Relaxed surfaces of Sc4Sb3Se (R-3m)

Miller indices refer to the conventional cell with roughly a = 4.1 Å, c = 39.8 Å. A slab's termination, or an adsorbate's site, needn't be the most stable one. Unless it was free, the lattice is the bulk crystal's, which may come from another functional.

A (01-18) slab (9 Sb, 12 Sc and 3 Se atoms), relaxed in RPBE:
24
Lattice="4.1266 0 0 0 16.5751 0 0 0 20.8884" pbc="T T F"
Sb 2.063 2.142 7.296
Sb 2.063 6.399 7.297
Sb 2.063 14.462 7.357
Sc 0 4.257 7.53
Sc 0 0.033 7.599
Se 2.063 10.392 7.607
Sc 0 12.409 7.748
Sc 0 8.408 7.807
Sb 0 4.293 10.35
Sb 0 0.068 10.444
Sc 2.063 2.177 10.404
Sc 2.063 6.401 10.401
Se 0 8.356 10.444
Sc 2.063 10.311 10.487
Sb 0 12.419 10.539
Sc 2.063 14.535 10.485
Sc 0 4.303 13.141
Sc 0 8.304 13.081
Sc 0 0.104 13.289
Se 2.063 6.319 13.281
Sc 0 12.455 13.358
Sb 2.063 2.249 13.531
Sb 2.063 10.313 13.591
Sb 2.063 14.57 13.592

A (01-18) slab with N added as an adsorbate (1 N, 18 Sb, 24 Sc and 6 Se atoms), relaxed in RPBE with the first 32 atoms held:
49
Lattice="8.2533 0 0 0 16.5751 0 0 0 20.8884" pbc="T T F"
Sb 2.063 2.142 6.046
Sb 6.19 2.142 6.046
Sb 2.063 6.399 6.047
Sb 6.19 6.399 6.047
Sb 2.063 14.462 6.107
Sb 6.19 14.462 6.107
Sc 0 0.033 6.349
Sc 4.127 0.033 6.349
Sc 0 4.257 6.28
Sc 4.127 4.257 6.28
Se 2.063 10.392 6.357
Se 6.19 10.392 6.357
Sc 0 12.409 6.498
Sc 4.127 12.409 6.498
Sc 0 8.408 6.557
Sc 4.127 8.408 6.557
Sb 0 4.293 9.1
Sb 4.127 4.293 9.1
Sb 0 0.068 9.194
Sb 4.127 0.068 9.194
Sc 2.063 2.177 9.154
Sc 6.19 2.177 9.154
Sc 2.063 6.401 9.151
Sc 6.19 6.401 9.151
Se 0 8.356 9.194
Se 4.127 8.356 9.194
Sc 2.063 10.311 9.237
Sc 6.19 10.311 9.237
Sc 2.063 14.535 9.235
Sc 6.19 14.535 9.235
Sb 0 12.419 9.289
Sb 4.127 12.419 9.289
Sc 4.214 8.347 11.829
Sc 8.166 8.347 11.829
Se 2.063 6.584 11.911
Sc 0.31 4.23 12.03
Sc 3.816 4.23 12.03
Se 6.19 6.353 12.008
Sc 4.335 16.565 12.037
Sc 8.045 16.565 12.037
Sc 0.076 12.432 12.106
Sc 4.051 12.432 12.106
Sb 2.063 1.756 12.242
Sb 6.19 2.299 12.288
Sb 2.063 10.296 12.346
Sb 2.063 14.599 12.304
Sb 6.19 10.382 12.354
Sb 6.19 14.413 12.399
N 2.063 3.786 12.868

A (01-18) slab with N added as an adsorbate (1 N, 18 Sb, 24 Sc and 6 Se atoms), relaxed in RPBE with the first 32 atoms held:
49
Lattice="8.2533 0 0 0 16.5751 0 0 0 20.8884" pbc="T T F"
Sb 2.063 2.142 6.046
Sb 6.19 2.142 6.046
Sb 2.063 6.399 6.047
Sb 6.19 6.399 6.047
Sb 2.063 14.462 6.107
Sb 6.19 14.462 6.107
Sc 0 0.033 6.349
Sc 4.127 0.033 6.349
Sc 0 4.257 6.28
Sc 4.127 4.257 6.28
Se 2.063 10.392 6.357
Se 6.19 10.392 6.357
Sc 0 12.409 6.498
Sc 4.127 12.409 6.498
Sc 0 8.408 6.557
Sc 4.127 8.408 6.557
Sb 0 4.293 9.1
Sb 4.127 4.293 9.1
Sb 0 0.068 9.194
Sb 4.127 0.068 9.194
Sc 2.063 2.177 9.154
Sc 6.19 2.177 9.154
Sc 2.063 6.401 9.151
Sc 6.19 6.401 9.151
Se 0 8.356 9.194
Se 4.127 8.356 9.194
Sc 2.063 10.311 9.237
Sc 6.19 10.311 9.237
Sc 2.063 14.535 9.235
Sc 6.19 14.535 9.235
Sb 0 12.419 9.289
Sb 4.127 12.419 9.289
Sc 4.127 8.055 11.803
Sc 0 4.291 11.892
Sc 4.127 4.318 11.893
Sc 4.127 0.096 12.045
Sc 0 0.206 12.036
Se 2.028 6.303 12.044
Se 6.226 6.303 12.044
Sc 0 8.592 11.954
Sc 4.127 12.778 12.109
Sc 0 12.228 12.187
Sb 2.088 2.275 12.29
Sb 6.166 2.275 12.29
Sb 2.411 10.352 12.327
Sb 5.843 10.352 12.327
Sb 1.977 14.64 12.35
Sb 6.276 14.64 12.35
N 0 10.323 12.875

A (01-18) slab (18 Sb, 24 Sc and 6 Se atoms), relaxed in RPBE with the first 32 atoms held:
48
Lattice="8.2533 0 0 0 16.5751 0 0 0 20.8884" pbc="T T F"
Sb 2.063 2.142 6.046
Sb 6.19 2.142 6.046
Sb 2.063 6.399 6.047
Sb 6.19 6.399 6.047
Sb 2.063 14.462 6.107
Sb 6.19 14.462 6.107
Sc 0 0.033 6.349
Sc 4.127 0.033 6.349
Sc 0 4.257 6.28
Sc 4.127 4.257 6.28
Se 2.063 10.392 6.357
Se 6.19 10.392 6.357
Sc 0 12.409 6.498
Sc 4.127 12.409 6.498
Sc 0 8.408 6.557
Sc 4.127 8.408 6.557
Sb 0 4.293 9.1
Sb 4.127 4.293 9.1
Sb 0 0.068 9.194
Sb 4.127 0.068 9.194
Sc 2.063 2.177 9.154
Sc 6.19 2.177 9.154
Sc 2.063 6.401 9.151
Sc 6.19 6.401 9.151
Se 0 8.356 9.194
Se 4.127 8.356 9.194
Sc 2.063 10.311 9.237
Sc 6.19 10.311 9.237
Sc 2.063 14.535 9.235
Sc 6.19 14.535 9.235
Sb 0 12.419 9.289
Sb 4.127 12.419 9.289
Sc 0 8.306 11.832
Sc 4.126 8.306 11.832
Sc 4.128 4.305 11.892
Sc 8.252 4.305 11.892
Sc 0.001 0.107 12.04
Sc 4.126 0.107 12.04
Se 2.063 6.323 12.034
Se 6.19 6.32 12.033
Sc 4.127 12.458 12.11
Sc 8.252 12.458 12.11
Sb 2.063 2.254 12.283
Sb 6.19 2.252 12.284
Sb 2.063 10.316 12.342
Sb 6.19 10.314 12.342
Sb 2.063 14.573 12.344
Sb 6.19 14.573 12.345
